Relaxed crystal structures

YCd4O(BO3)3 (Cm), relaxed in r2SCAN:
{"group": "Cm", "cell": {"a": 7.923, "b": 15.724, "c": 3.491, "beta": 99.97}, "sites": [["Y", "2a", 0, 0, 0], ["Cd", "4b", 0.1394, 0.3881, 0.3394], ["Cd", "4b", 0.2608, 0.184, 0.6379], ["B", "2a", 0.3687, 0, 0.7105], ["B", "4b", 0.4506, 0.3038, 0.091], ["O", "2a", 0.1945, 0, 0.5873], ["O", "4b", 0.0872, 0.1417, 0.0723], ["O", "4b", 0.2894, 0.324, 0.8963], ["O", "4b", 0.4752, 0.2323, 0.3172], ["O", "4b", 0.455, 0.0763, 0.7716], ["O", "2a", 0.8229, 0, 0.4274]]}

Tl4(BO3)Cl (Amm2), relaxed in r2SCAN:
{"group": "Amm2", "cell": {"a": 7.378, "b": 7.765, "c": 7.949}, "sites": [["Tl", "8f", 0.2328, 0.2528, 0.25], ["B", "2a", 0, 0, 0.0414], ["O", "2a", 0, 0, 0.2179], ["O", "4d", 0, 0.1573, 0.9616], ["Cl", "2b", 0.5, 0, 0.4392]]}

Tl4ZnB4O9 (C2), relaxed in r2SCAN:
{"group": "I2", "cell": {"a": 8.52, "b": 8.735, "c": 7.554, "beta": 92.76}, "sites": [["Tl", "4c", 0.378, 0.096, 0.3004], ["Tl", "4c", 0.248, 0.7784, 0.5608], ["Zn", "2b", 0, 0.1973, 0.5], ["B", "4c", 0.0484, 0.0222, 0.1575], ["B", "4c", 0.2015, 0.8838, 0.9262], ["O", "2a", 0, 0.1165, 0], ["O", "4c", 0.1076, 0.107, 0.3064], ["O", "4c", 0.1824, 0.9176, 0.1021], ["O", "4c", 0.9122, 0.9266, 0.2007], ["O", "4c", 0.3285, 0.8079, 0.8695]]}

Cd5(BO3)3I (Cm), relaxed in r2SCAN:
{"group": "Cm", "cell": {"a": 8.265, "b": 15.707, "c": 3.807, "beta": 94.91}, "sites": [["Cd", "2a", 0, 0, 0], ["Cd", "4b", 0.0383, 0.3717, 0.093], ["Cd", "4b", 0.1732, 0.1841, 0.5367], ["B", "2a", 0.2937, 0, 0.6322], ["B", "4b", 0.3862, 0.2994, 0.0521], ["O", "2a", 0.1306, 0, 0.5211], ["O", "4b", 1.0173, 0.1463, 0.0149], ["O", "4b", 0.2384, 0.3061, 0.8609], ["O", "4b", 0.413, 0.2349, 0.3011], ["O", "4b", 0.3671, 0.0782, 0.6827], ["I", "2a", 0.7221, 0, 0.4381]]}

Cd5(BO3)3Br (Cm), relaxed in r2SCAN:
{"group": "Cm", "cell": {"a": 8.256, "b": 16.106, "c": 3.527, "beta": 98.96}, "sites": [["Cd", "2a", 0, 0, 0], ["Cd", "4b", 0.0605, 0.3683, 0.2383], ["Cd", "4b", 0.1871, 0.1754, 0.5887], ["B", "2a", 0.3249, 0, 0.655], ["B", "4b", 0.3699, 0.3006, 0.0138], ["O", "2a", 0.1553, 0, 0.5581], ["O", "4b", 0.0084, 0.1491, 0.0249], ["O", "4b", 0.2182, 0.318, 0.8025], ["O", "4b", 0.3794, 0.2287, 0.2291], ["O", "4b", 0.4004, 0.0763, 0.6985], ["Br", "2a", 0.7504, 0, 0.4]]}

Cd5(BO3)3Br (Cm), relaxed in LDA:
{"group": "Cm", "cell": {"a": 8.126, "b": 15.777, "c": 3.476, "beta": 98.4}, "sites": [["Cd", "2a", 0, 0, 0], ["Cd", "4b", 0.0621, 0.368, 0.2535], ["Cd", "4b", 0.1866, 0.1754, 0.5847], ["B", "2a", 0.3259, 0, 0.6674], ["B", "4b", 0.3727, 0.3011, 0.0259], ["O", "2a", 0.1559, 0, 0.5531], ["O", "4b", 0.012, 0.1475, 0.023], ["O", "4b", 0.2185, 0.3166, 0.8165], ["O", "4b", 0.3861, 0.2314, 0.2645], ["O", "4b", 0.4014, 0.0778, 0.7194], ["Br", "2a", 0.7507, 0, 0.4103]]}

Na2VO2(BO3) (Pm), relaxed in r2SCAN:
{"group": "Pm", "cell": {"a": 4.954, "b": 6.085, "c": 3.353, "beta": 90.65}, "sites": [["Na", "2c", 0.64, 0.2768, 0.5], ["V", "1a", 0.1031, 0, -0.0036], ["B", "1b", 0.1791, 0.5, 0.0091], ["O", "2c", 0.0256, 0.3058, 1.0183], ["O", "1b", 0.4478, 0.5, -0.0049], ["O", "1a", 0.4308, 0, -0.0092], ["O", "1a", -0.0353, 0, 0.5065]]}

K2VO2(BO3) (Pm), relaxed in r2SCAN:
{"group": "Pm", "cell": {"a": 5.402, "b": 6.004, "c": 3.729, "beta": 88.68}, "sites": [["K", "2c", 0.63, 0.2624, 0.5], ["V", "1a", 0.121, 0, 0.0347], ["B", "1b", 0.1574, 0.5, 0.9867], ["O", "2c", 0.0157, 0.2997, 0.9714], ["O", "1b", 0.4014, 0.5, 0.0098], ["O", "1a", 0.4213, 0, 0.0081], ["O", "1a", 1.0495, 0, 0.4799]]}

VH2BO5 (Cc), relaxed in r2SCAN:
{"group": "Cc", "cell": {"a": 6.783, "b": 7.414, "c": 7.183, "beta": 117.87}, "sites": [["V", "4a", 0.529, 0.008, 0.051], ["B", "4a", -0.0116, 0.1586, 0.7491], ["O", "4a", 0.5029, 0.0848, 0.7443], ["O", "4a", 0.1716, 0.0382, 0.8901], ["O", "4a", 0.7983, 0.0463, 0.6103], ["O", "4a", 0.9176, 0.2719, 0.8755], ["O", "4a", 0.0597, 0.2631, 0.6216], ["H", "4a", 0.1173, -0.0408, 0.9642], ["H", "4a", 0.7646, 0.2456, 0.8425]]}

VH2BO5 (P1), relaxed in r2SCAN:
{"group": "P1", "cell": {"a": 4.528, "b": 3.344, "c": 6.248, "alpha": 81.09, "beta": 90.42, "gamma": 90.42}, "sites": [["V", "1a", 0.041, 0.041, 0.024], ["O", "1a", 0.3902, 0.0479, 1.0143], ["O", "1a", -0.0905, 0.5571, 0.9849], ["O", "1a", 0.972, 0.9658, 0.3167], ["B", "1a", 0.1251, 0.0654, 0.4889], ["O", "1a", 0.9721, 1.1543, 0.6666], ["O", "1a", 0.4256, 0.0891, 0.499], ["H", "1a", 0.7579, 1.1469, 0.6404], ["H", "1a", 0.5251, 0.0235, 0.3718]]}

VH2BO5 (Cc), relaxed in r2SCAN:
{"group": "Cc", "cell": {"a": 6.891, "b": 7.271, "c": 7.063, "beta": 117.81}, "sites": [["V", "4a", 0, 0.0124, 0], ["H", "4a", 0.1051, 0.4045, 0.8624], ["H", "4a", 0.3917, 0.1641, 0.9441], ["B", "4a", 0.4666, 0.1371, 0.7013], ["O", "4a", 0.0047, 0.2456, 0.0564], ["O", "4a", 0.1549, 0.4905, 0.3118], ["O", "4a", 0.2788, 0.0173, 0.5765], ["O", "4a", 0.4322, 0.2451, 0.8582], ["O", "4a", 0.473, 0.4209, 0.1964]]}

VH2BO5 (P-1), relaxed in r2SCAN:
{"group": "P-1", "cell": {"a": 12.694, "b": 3.55, "c": 4.947, "alpha": 89.48, "beta": 88.89, "gamma": 68.89}, "sites": [["V", "2i", 0.0973, 0.1172, 0.1023], ["O", "2i", 0.9352, 0.3342, -0.0085], ["O", "2i", 0.105, 0.1103, 0.4184], ["O", "2i", 0.2365, -0.0443, 0.9672], ["B", "2i", 0.3419, -0.0292, 0.9986], ["O", "2i", 0.3803, 0.0144, 0.2469], ["O", "2i", 0.4109, 0.9407, 0.7779], ["H", "2i", 0.4561, 0.03, 0.2362], ["H", "2i", 0.3773, 0.9452, 0.601]]}

VH2BO5 (P-1), relaxed in r2SCAN:
{"group": "P-1", "cell": {"a": 5.785, "b": 5.962, "c": 4.817, "alpha": 83.63, "beta": 89.23, "gamma": 90.27}, "sites": [["V", "2i", 0.2355, 0.2385, 0.2401], ["O", "2i", 0.2362, 0.2845, 0.9009], ["B", "2i", 0.7469, 0.2439, 0.5124], ["O", "2i", 0.5534, 0.3324, 0.3346], ["O", "2i", 0.9482, 0.2132, 0.3356], ["O", "2i", 0.8041, 0.4188, 0.7], ["O", "2i", 0.6808, 0.0385, 0.6761], ["H", "2i", 0.5968, 0.4833, 0.2463], ["H", "2i", 0.0487, 0.6263, 0.2131]]}
